Relaxed structures from a DFT study of interstitial Cu at the 30° Shockley partial in Ge (Fd-3m)

They can include metastable forms and reference structures, such as a clean host or a free molecule. Learned potentials proposed many of the starting structures, and made any amorphous part.

The defect in the perfect supercell (CuGe576, charge -1), relaxed in r2SCAN:
577
Lattice="20.8635 -19.6703 0 20.8635 19.6703 0 0 0 16.0607" pbc="T T T"
Ge 20.867 -17.211 0
Ge 23.184 -16.393 0.001
Ge 16.229 -13.93 0
Ge 23.182 -13.935 0
Ge 18.547 -13.112 0
Ge 25.499 -13.117 0.001
Ge 11.593 -10.654 -0.001
Ge 18.547 -10.655 -0.001
Ge 25.498 -10.659 0
Ge 13.91 -9.835 0.001
Ge 20.864 -9.835 0
Ge 27.815 -9.84 0.001
Ge 13.91 -7.377 0
Ge 20.863 -7.378 -0.001
Ge 27.806 -7.382 0
Ge 9.275 -6.557 0.001
Ge 16.228 -6.557 0
Ge 23.18 -6.558 0
Ge 30.118 -6.556 0.015
Ge 9.275 -4.099 0
Ge 16.229 -4.1 0
Ge 23.182 -4.1 0
Ge 30.131 -4.099 0
Ge 37.102 -4.09 0.011
Ge 4.642 -3.278 0.003
Ge 11.592 -3.28 0.002
Ge 18.546 -3.28 0.001
Ge 25.499 -3.279 0
Ge 32.45 -3.276 0.011
Ge 4.64 -0.82 0.001
Ge 11.593 -0.822 0.001
Ge 18.547 -0.822 0
Ge 25.5 -0.821 -0.001
Ge 32.452 -0.816 -0.001
Ge 39.414 -0.817 0.004
Ge 0.006 0.001 0.002
Ge 6.957 -0.001 0.002
Ge 13.91 -0.003 0.002
Ge 20.864 -0.003 0.001
Ge 27.817 0.001 0.001
Ge 34.764 0.016 0.015
Ge 6.957 2.457 0.001
Ge 13.911 2.454 0.001
Ge 20.866 2.454 0.002
Ge 27.819 2.458 0
Ge 34.774 2.47 0
Ge 9.274 3.275 0.002
Ge 16.229 3.272 0.002
Ge 23.183 3.276 0.001
Ge 30.136 3.279 0
Ge 37.094 3.282 0
Ge 9.273 5.733 0
Ge 16.231 5.73 0.003
Ge 23.186 5.734 0.001
Ge 30.138 5.737 0.001
Ge 18.548 6.548 0.006
Ge 11.591 6.551 0.002
Ge 25.502 6.555 0.002
Ge 32.455 6.559 0.001
Ge 11.59 9.009 0.004
Ge 18.554 9.005 0.004
Ge 25.504 9.013 0.001
Ge 20.87 9.831 0.002
Ge 27.82 9.835 0.002
Ge 13.904 12.28 0.01
Ge 20.876 12.289 0.004
Ge 27.822 12.293 0.002
Ge 23.19 13.113 0.006
Ge 23.19 15.57 0.003
Ge 16.265 13.087 0.06
Ge 19.707 -16.391 2.008
Ge 19.705 -13.933 2.007
Ge 26.66 -13.935 2.007
Ge 15.069 -13.112 2.009
Ge 22.023 -13.114 2.009
Ge 15.07 -10.654 2.007
Ge 22.022 -10.657 2.007
Ge 28.976 -10.659 2.007
Ge 10.433 -9.834 2.008
Ge 17.387 -9.835 2.007
Ge 24.339 -9.837 2.008
Ge 10.435 -7.377 2.007
Ge 17.387 -7.377 2.007
Ge 24.336 -7.379 2.008
Ge 31.292 -7.381 2.01
Ge 12.751 -6.557 2.009
Ge 19.704 -6.558 2.008
Ge 26.652 -6.559 2.01
Ge 33.608 -6.551 2.016
Ge 5.801 -4.1 2.01
Ge 12.752 -4.1 2.008
Ge 19.705 -4.1 2.007
Ge 26.657 -4.1 2.007
Ge 33.61 -4.096 2.014
Ge 8.117 -3.279 2.009
Ge 15.069 -3.28 2.009
Ge 22.022 -3.28 2.008
Ge 28.974 -3.278 2.01
Ge 35.925 -3.276 2.017
Ge 1.164 -0.819 2.009
Ge 8.117 -0.821 2.008
Ge 15.07 -0.823 2.008
Ge 22.024 -0.823 2.008
Ge 28.976 -0.82 2.007
Ge 35.935 -0.815 2.01
Ge 3.481 0.001 2.01
Ge 10.434 -0.002 2.01
Ge 17.387 -0.004 2.009
Ge 24.34 -0.001 2.008
Ge 31.293 0.002 2.01
Ge 38.252 0.003 2.011
Ge 3.48 2.458 2.008
Ge 10.434 2.455 2.008
Ge 17.389 2.454 2.009
Ge 24.343 2.457 2.007
Ge 31.296 2.46 2.007
Ge 38.252 2.461 2.007
Ge 5.798 3.277 2.009
Ge 12.751 3.274 2.01
Ge 19.706 3.273 2.011
Ge 26.66 3.278 2.009
Ge 33.613 3.284 2.009
Ge 12.751 5.731 2.009
Ge 19.71 5.73 2.011
Ge 26.662 5.735 2.008
Ge 33.614 5.742 2.008
Ge 15.069 6.55 2.01
Ge 8.114 6.554 2.009
Ge 22.026 6.553 2.01
Ge 28.978 6.557 2.009
Ge 15.069 9.008 2.011
Ge 22.029 9.011 2.01
Ge 28.98 9.015 2.008
Ge 10.43 9.831 2.011
Ge 17.392 9.81 2.018
Ge 24.346 9.833 2.01
Ge 24.349 12.291 2.011
Ge 19.729 13.116 2.017
Ge 26.664 13.113 2.011
Ge 19.711 15.574 2.012
Ge 22.029 16.393 2.01
Ge 17.427 12.264 2.069
Ge 20.866 -17.211 4.015
Ge 23.184 -16.392 4.016
Ge 16.228 -13.932 4.015
Ge 23.183 -13.934 4.015
Ge 18.545 -13.113 4.015
Ge 25.5 -13.115 4.016
Ge 11.592 -10.653 4.015
Ge 18.546 -10.655 4.014
Ge 25.5 -10.657 4.015
Ge 13.91 -9.835 4.016
Ge 20.863 -9.836 4.016
Ge 27.817 -9.837 4.016
Ge 13.91 -7.377 4.015
Ge 20.861 -7.378 4.015
Ge 27.815 -7.379 4.014
Ge 9.276 -6.556 4.016
Ge 16.227 -6.557 4.015
Ge 23.177 -6.558 4.016
Ge 30.132 -6.557 4.017
Ge 9.276 -4.099 4.015
Ge 16.229 -4.1 4.015
Ge 23.181 -4.101 4.015
Ge 30.134 -4.1 4.016
Ge 37.096 -4.098 4.019
Ge 4.641 -3.278 4.017
Ge 11.593 -3.28 4.017
Ge 18.546 -3.28 4.016
Ge 25.497 -3.279 4.015
Ge 32.449 -3.275 4.021
Ge 4.641 -0.821 4.016
Ge 11.593 -0.822 4.016
Ge 18.547 -0.823 4.016
Ge 25.5 -0.821 4.014
Ge 32.454 -0.817 4.015
Ge 39.413 -0.818 4.017
Ge 0.003 0.002 4.017
Ge 6.958 -0.001 4.017
Ge 13.91 -0.003 4.017
Ge 20.864 -0.004 4.017
Ge 27.816 0 4.016
Ge 34.771 0.004 4.018
Ge 6.957 2.457 4.016
Ge 13.911 2.454 4.016
Ge 20.867 2.453 4.016
Ge 27.819 2.458 4.015
Ge 34.773 2.462 4.014
Ge 9.274 3.276 4.017
Ge 16.229 3.274 4.016
Ge 23.183 3.276 4.016
Ge 30.136 3.28 4.015
Ge 37.091 3.28 4.016
Ge 9.274 5.734 4.016
Ge 16.23 5.731 4.017
Ge 23.186 5.733 4.016
Ge 30.138 5.738 4.015
Ge 18.55 6.545 4.022
Ge 11.591 6.552 4.018
Ge 25.502 6.555 4.017
Ge 32.454 6.561 4.016
Ge 11.591 9.01 4.017
Ge 18.556 9.001 4.024
Ge 25.505 9.012 4.016
Ge 13.908 9.831 4.018
Ge 20.87 9.83 4.018
Ge 27.821 9.834 4.017
Ge 13.909 12.288 4.018
Ge 20.88 12.288 4.023
Ge 27.824 12.292 4.017
Ge 16.224 13.115 4.036
Ge 23.194 13.113 4.021
Ge 23.188 15.571 4.017
Ge 18.549 16.394 4.018
Ge 19.706 -16.39 6.023
Ge 19.705 -13.933 6.022
Ge 26.659 -13.936 6.022
Ge 15.068 -13.112 6.024
Ge 22.023 -13.114 6.023
Ge 15.069 -10.655 6.022
Ge 22.023 -10.656 6.022
Ge 28.976 -10.659 6.022
Ge 10.433 -9.833 6.023
Ge 17.387 -9.835 6.023
Ge 24.34 -9.836 6.023
Ge 10.435 -7.376 6.023
Ge 17.386 -7.377 6.022
Ge 24.338 -7.379 6.021
Ge 31.292 -7.38 6.023
Ge 12.752 -6.557 6.024
Ge 19.702 -6.558 6.023
Ge 26.655 -6.558 6.022
Ge 33.609 -6.557 6.023
Ge 5.8 -4.099 6.024
Ge 12.753 -4.1 6.023
Ge 19.705 -4.1 6.023
Ge 26.656 -4.1 6.021
Ge 33.615 -4.1 6.021
Ge 8.117 -3.279 6.024
Ge 15.07 -3.28 6.024
Ge 22.023 -3.28 6.024
Ge 28.972 -3.277 6.023
Ge 35.93 -3.275 6.024
Ge 1.163 -0.82 6.023
Ge 8.117 -0.821 6.023
Ge 15.07 -0.823 6.023
Ge 22.024 -0.823 6.023
Ge 28.976 -0.82 6.022
Ge 35.933 -0.816 6.023
Ge 3.48 0 6.024
Ge 10.434 -0.002 6.024
Ge 17.387 -0.003 6.024
Ge 24.34 -0.001 6.023
Ge 31.292 0.004 6.022
Ge 38.251 0.003 6.024
Ge 3.48 2.457 6.023
Ge 10.434 2.456 6.023
Ge 17.389 2.454 6.023
Ge 24.343 2.456 6.022
Ge 31.296 2.461 6.021
Ge 38.252 2.46 6.022
Ge 5.797 3.277 6.024
Ge 12.752 3.275 6.024
Ge 19.707 3.27 6.026
Ge 26.66 3.278 6.024
Ge 33.613 3.282 6.022
Ge 12.751 5.732 6.023
Ge 19.711 5.727 6.027
Ge 26.662 5.735 6.023
Ge 33.614 5.74 6.021
Ge 8.113 6.554 6.024
Ge 15.069 6.551 6.024
Ge 22.026 6.553 6.025
Ge 28.978 6.557 6.024
Ge 15.072 9.009 6.021
Ge 22.029 9.011 6.025
Ge 28.98 9.014 6.024
Ge 10.429 9.832 6.024
Ge 17.389 9.828 6.026
Ge 24.346 9.833 6.026
Ge 17.396 12.287 6.028
Ge 24.352 12.291 6.026
Ge 19.711 13.113 6.025
Ge 26.667 13.113 6.026
Ge 19.711 15.57 6.022
Ge 22.028 16.393 6.024
Ge 20.866 -17.211 8.029
Ge 23.183 -16.392 8.031
Ge 16.229 -13.932 8.029
Ge 23.182 -13.935 8.03
Ge 18.546 -13.112 8.03
Ge 25.499 -13.116 8.03
Ge 11.593 -10.653 8.029
Ge 18.546 -10.655 8.029
Ge 25.499 -10.658 8.029
Ge 13.91 -9.835 8.031
Ge 20.863 -9.836 8.03
Ge 27.816 -9.837 8.029
Ge 13.911 -7.377 8.031
Ge 20.861 -7.378 8.028
Ge 27.813 -7.38 8.027
Ge 9.277 -6.556 8.032
Ge 16.228 -6.557 8.031
Ge 23.177 -6.558 8.029
Ge 30.129 -6.558 8.029
Ge 9.276 -4.099 8.031
Ge 16.229 -4.1 8.03
Ge 23.182 -4.101 8.03
Ge 30.132 -4.1 8.028
Ge 37.096 -4.097 8.025
Ge 4.641 -3.279 8.032
Ge 11.593 -3.279 8.032
Ge 18.546 -3.28 8.031
Ge 25.499 -3.279 8.03
Ge 32.447 -3.274 8.022
Ge 4.64 -0.821 8.031
Ge 11.593 -0.822 8.031
Ge 18.547 -0.823 8.03
Ge 25.5 -0.821 8.029
Ge 32.454 -0.816 8.027
Ge 39.413 -0.819 8.028
Ge 0.003 0.001 8.031
Ge 6.957 -0.001 8.031
Ge 13.911 -0.002 8.032
Ge 20.865 -0.004 8.032
Ge 27.816 0.001 8.03
Ge 34.77 0.006 8.028
Ge 6.956 2.457 8.03
Ge 13.911 2.455 8.031
Ge 20.868 2.452 8.032
Ge 27.819 2.458 8.03
Ge 34.773 2.464 8.027
Ge 9.274 3.276 8.031
Ge 16.229 3.274 8.031
Ge 23.184 3.276 8.031
Ge 30.136 3.279 8.03
Ge 37.091 3.281 8.03
Ge 9.273 5.733 8.03
Ge 16.23 5.732 8.031
Ge 23.186 5.733 8.031
Ge 30.138 5.737 8.03
Ge 18.549 6.549 8.033
Ge 11.591 6.552 8.031
Ge 25.503 6.555 8.032
Ge 32.454 6.561 8.029
Ge 11.591 9.01 8.029
Ge 18.552 9.006 8.029
Ge 25.505 9.012 8.032
Ge 13.909 9.83 8.028
Ge 20.868 9.832 8.032
Ge 27.821 9.835 8.032
Ge 13.909 12.288 8.025
Ge 20.873 12.29 8.029
Ge 27.825 12.292 8.032
Ge 16.223 13.116 8.024
Ge 23.189 13.113 8.032
Ge 23.187 15.571 8.031
Ge 18.55 16.393 8.028
Ge 19.707 -16.39 10.038
Ge 19.706 -13.933 10.036
Ge 26.659 -13.935 10.037
Ge 15.069 -13.111 10.038
Ge 22.023 -13.114 10.038
Ge 15.07 -10.654 10.037
Ge 22.022 -10.657 10.037
Ge 28.975 -10.659 10.036
Ge 10.434 -9.835 10.038
Ge 17.387 -9.835 10.038
Ge 24.339 -9.837 10.037
Ge 10.436 -7.377 10.038
Ge 17.388 -7.377 10.037
Ge 24.335 -7.38 10.034
Ge 31.29 -7.382 10.032
Ge 12.752 -6.557 10.04
Ge 19.704 -6.558 10.038
Ge 26.65 -6.558 10.033
Ge 33.604 -6.551 10.025
Ge 5.8 -4.1 10.039
Ge 12.752 -4.1 10.039
Ge 19.705 -4.1 10.038
Ge 26.657 -4.1 10.036
Ge 33.611 -4.097 10.023
Ge 8.117 -3.279 10.039
Ge 15.07 -3.28 10.039
Ge 22.023 -3.281 10.039
Ge 28.974 -3.278 10.036
Ge 35.923 -3.272 10.025
Ge 1.163 -0.818 10.038
Ge 8.116 -0.821 10.038
Ge 15.07 -0.823 10.038
Ge 22.025 -0.823 10.039
Ge 28.976 -0.82 10.036
Ge 35.934 -0.813 10.032
Ge 3.481 0.001 10.039
Ge 10.433 -0.002 10.04
Ge 17.387 -0.003 10.039
Ge 24.341 -0.001 10.038
Ge 31.293 0.002 10.036
Ge 38.253 0.003 10.036
Ge 3.479 2.458 10.038
Ge 10.433 2.455 10.039
Ge 17.389 2.454 10.038
Ge 24.343 2.456 10.038
Ge 31.296 2.46 10.036
Ge 38.252 2.461 10.036
Ge 5.797 3.277 10.039
Ge 12.75 3.274 10.039
Ge 19.707 3.273 10.04
Ge 26.66 3.277 10.039
Ge 33.611 3.287 10.033
Ge 12.749 5.732 10.039
Ge 19.708 5.732 10.04
Ge 26.662 5.735 10.039
Ge 33.614 5.743 10.034
Ge 15.068 6.55 10.04
Ge 8.113 6.553 10.038
Ge 22.026 6.553 10.04
Ge 28.978 6.557 10.039
Ge 15.069 9.007 10.034
Ge 22.029 9.011 10.038
Ge 28.98 9.014 10.039
Ge 10.43 9.831 10.036
Ge 17.389 9.817 10.041
Ge 24.345 9.834 10.04
Ge 17.41 12.276 10.007
Ge 24.347 12.291 10.039
Ge 19.722 13.117 10.04
Ge 26.664 13.112 10.04
Ge 19.713 15.574 10.034
Ge 22.029 16.394 10.04
Ge 20.868 -17.208 12.044
Ge 23.185 -16.39 12.047
Ge 16.229 -13.93 12.045
Ge 23.183 -13.933 12.045
Ge 18.547 -13.112 12.045
Ge 25.5 -13.115 12.046
Ge 11.593 -10.654 12.045
Ge 18.547 -10.655 12.044
Ge 25.498 -10.657 12.044
Ge 13.91 -9.835 12.046
Ge 20.864 -9.835 12.046
Ge 27.816 -9.839 12.044
Ge 13.911 -7.377 12.046
Ge 20.863 -7.378 12.044
Ge 27.805 -7.381 12.038
Ge 9.275 -6.557 12.046
Ge 16.229 -6.557 12.046
Ge 23.18 -6.559 12.045
Ge 30.117 -6.554 12.031
Ge 9.276 -4.099 12.046
Ge 16.229 -4.1 12.046
Ge 23.182 -4.101 12.045
Ge 30.132 -4.097 12.045
Ge 37.102 -4.081 12.031
Ge 4.641 -3.279 12.047
Ge 11.593 -3.28 12.047
Ge 18.546 -3.28 12.046
Ge 25.499 -3.279 12.045
Ge 32.453 -3.277 12.028
Ge 4.639 -0.822 12.046
Ge 11.593 -0.822 12.046
Ge 18.547 -0.823 12.046
Ge 25.5 -0.821 12.044
Ge 32.452 -0.817 12.044
Ge 39.416 -0.813 12.043
Ge 0.006 0.005 12.047
Ge 6.956 -0.002 12.047
Ge 13.91 -0.003 12.047
Ge 20.865 -0.003 12.047
Ge 27.817 0 12.045
Ge 34.763 0.017 12.031
Ge 6.955 2.455 12.045
Ge 13.911 2.455 12.046
Ge 20.866 2.455 12.047
Ge 27.819 2.458 12.045
Ge 34.773 2.472 12.039
Ge 9.272 3.274 12.047
Ge 16.229 3.273 12.046
Ge 23.183 3.276 12.046
Ge 30.136 3.279 12.045
Ge 37.093 3.282 12.044
Ge 9.27 5.73 12.045
Ge 16.231 5.73 12.044
Ge 23.185 5.734 12.047
Ge 30.138 5.737 12.046
Ge 11.588 6.548 12.048
Ge 18.548 6.549 12.049
Ge 25.502 6.555 12.047
Ge 32.455 6.559 12.045
Ge 11.587 9.006 12.043
Ge 18.554 9.005 12.046
Ge 25.504 9.013 12.047
Ge 13.909 9.814 12.048
Ge 20.87 9.83 12.047
Ge 27.821 9.835 12.047
Ge 13.895 12.277 12.032
Ge 20.875 12.288 12.046
Ge 27.822 12.292 12.047
Ge 16.245 13.101 12.02
Ge 23.189 13.113 12.049
Ge 23.188 15.57 12.044
Ge 18.565 16.398 12.048
Ge 15.073 8.997 14.049
Ge 19.722 15.572 14.05
Ge 19.712 -16.384 14.054
Ge 19.709 -13.928 14.052
Ge 26.656 -13.94 14.052
Ge 15.069 -13.112 14.054
Ge 22.026 -13.111 14.054
Ge 15.07 -10.655 14.053
Ge 22.024 -10.654 14.052
Ge 28.967 -10.668 14.051
Ge 10.433 -9.834 14.053
Ge 17.387 -9.835 14.053
Ge 24.341 -9.835 14.054
Ge 10.434 -7.377 14.053
Ge 17.387 -7.377 14.053
Ge 24.339 -7.378 14.052
Ge 31.221 -7.407 14.051
Ge 12.751 -6.557 14.054
Ge 19.704 -6.558 14.053
Ge 26.656 -6.557 14.051
Ge 33.541 -6.584 14.052
Ge 5.799 -4.1 14.054
Ge 12.752 -4.1 14.054
Ge 19.706 -4.1 14.053
Ge 26.658 -4.1 14.052
Ge 33.6 -4.091 14.051
Ge 8.116 -3.279 14.055
Ge 15.069 -3.28 14.054
Ge 22.023 -3.28 14.054
Ge 28.974 -3.276 14.054
Ge 35.934 -3.206 14.053
Ge 1.164 -0.818 14.053
Ge 8.116 -0.822 14.053
Ge 15.07 -0.822 14.054
Ge 22.024 -0.823 14.053
Ge 28.976 -0.819 14.053
Ge 35.934 -0.743 14.051
Ge 3.481 -0.001 14.055
Ge 10.433 -0.003 14.055
Ge 17.387 -0.003 14.054
Ge 24.341 -0.001 14.053
Ge 31.292 0.003 14.053
Ge 38.269 0.016 14.055
Ge 3.479 2.456 14.053
Ge 10.432 2.454 14.053
Ge 17.389 2.455 14.054
Ge 24.343 2.456 14.053
Ge 31.297 2.461 14.052
Ge 38.258 2.472 14.051
Ge 5.795 3.274 14.054
Ge 12.75 3.272 14.055
Ge 19.706 3.274 14.056
Ge 26.66 3.278 14.054
Ge 33.613 3.282 14.052
Ge 12.749 5.73 14.053
Ge 19.708 5.731 14.057
Ge 26.661 5.736 14.054
Ge 33.615 5.74 14.052
Ge 8.109 6.546 14.054
Ge 15.069 6.541 14.055
Ge 22.025 6.553 14.056
Ge 28.979 6.557 14.054
Ge 22.029 9.011 14.054
Ge 28.98 9.014 14.054
Ge 10.422 9.81 14.055
Ge 17.387 9.814 14.056
Ge 24.345 9.834 14.056
Ge 17.41 12.277 14.06
Ge 24.347 12.291 14.056
Ge 19.724 13.118 14.056
Ge 26.663 13.113 14.056
Cu 15.045 13.944 14.088
Ge 22.037 16.395 14.055
Ge 13.915 9.817 16.054
Ge 18.565 16.393 16.054
